Relaxed surfaces of HS4Cd4Br (P21/m)

Miller indices refer to the conventional cell with roughly a = 4.1 Å, b = 4.1 Å, c = 28.8 Å, beta = 88.8°. A slab's termination, or an adsorbate's site, needn't be the most stable one. Unless it was free, the lattice is the bulk crystal's, which may come from another functional.

A (001) slab (2 Br, 8 Cd, 2 H and 8 S atoms), relaxed in r2SCAN+rVV10:
20
Lattice="4.1304 0 0 0 4.1354 0 0 0 40.6955" pbc="T T F"
Br 3.098 2.806 7.164
Cd 3.098 0.739 8.777
S 1.033 0.739 10.236
Cd 1.033 2.806 11.701
S 3.098 2.807 13.168
Cd 3.098 0.74 14.631
S 1.033 0.732 16.099
Cd 1.033 2.792 17.561
S 3.098 2.945 19.043
H 3.098 1.661 19.454
H 1.033 2.474 21.241
S 1.033 1.19 21.653
Cd 3.098 1.343 23.134
S 3.098 3.404 24.597
Cd 1.033 3.395 26.064
S 1.033 1.328 27.528
Cd 3.098 1.329 28.994
S 3.098 3.397 30.459
Cd 1.033 3.397 31.919
Br 1.033 1.329 33.531

A (001) slab (2 Br, 8 Cd, 2 H and 8 S atoms), relaxed in r2SCAN+rVV10:
20
Lattice="4.1304 0 0 0 4.1354 0 0 0 41.4019" pbc="T T F"
H 1.033 1.787 7.097
S 1.033 0.539 7.604
Cd 3.098 0.761 9.085
S 3.098 2.816 10.549
Cd 1.033 2.795 12.016
S 1.033 0.729 13.478
Cd 3.098 0.731 14.943
S 3.098 2.799 16.406
Cd 1.033 2.8 17.862
Br 1.033 0.732 19.465
Br 3.098 2.807 21.937
Cd 3.098 0.74 23.54
S 1.033 0.74 24.996
Cd 1.033 2.808 26.459
S 3.098 2.81 27.924
Cd 3.098 0.744 29.386
S 1.033 0.724 30.853
Cd 1.033 2.778 32.317
S 3.098 3 33.798
H 3.098 1.753 34.305

A (001) slab (4 Br, 16 Cd, 4 H and 16 S atoms), relaxed in r2SCAN+rVV10 with the first 22 atoms held:
40
Lattice="4.1304 0 0 0 4.1354 0 0 0 69.4988" pbc="T T F"
H 3.098 1.661 19.457
H 1.033 2.474 21.238
S 1.033 1.193 21.652
Cd 3.098 1.344 23.132
S 3.098 3.405 24.593
Cd 1.033 3.396 26.059
S 1.033 1.329 27.52
Cd 3.098 1.33 28.985
S 3.098 3.397 30.447
Cd 1.033 3.398 31.903
Br 1.033 1.33 33.506
Br 3.098 3.401 35.993
Cd 3.098 1.334 37.596
S 1.033 1.334 39.052
Cd 1.033 3.402 40.514
S 3.098 3.402 41.978
Cd 3.098 1.335 43.44
S 1.033 1.326 44.905
Cd 1.033 3.387 46.367
S 3.098 3.538 47.846
H 3.098 2.257 48.26
H 1.033 3.07 50.042
Br 3.098 2.805 7.165
Cd 3.098 0.737 8.778
S 1.033 0.737 10.237
Cd 1.033 2.804 11.702
S 3.098 2.805 13.168
Cd 3.098 0.738 14.632
S 1.033 0.728 16.099
Cd 1.033 2.789 17.562
S 3.098 2.945 19.043
S 1.033 1.787 50.455
Cd 3.098 1.942 51.937
S 3.098 4.003 53.399
Cd 1.033 3.994 54.867
S 1.033 1.927 56.33
Cd 3.098 1.927 57.797
S 3.098 3.995 59.262
Cd 1.033 3.994 60.721
Br 1.033 1.926 62.334
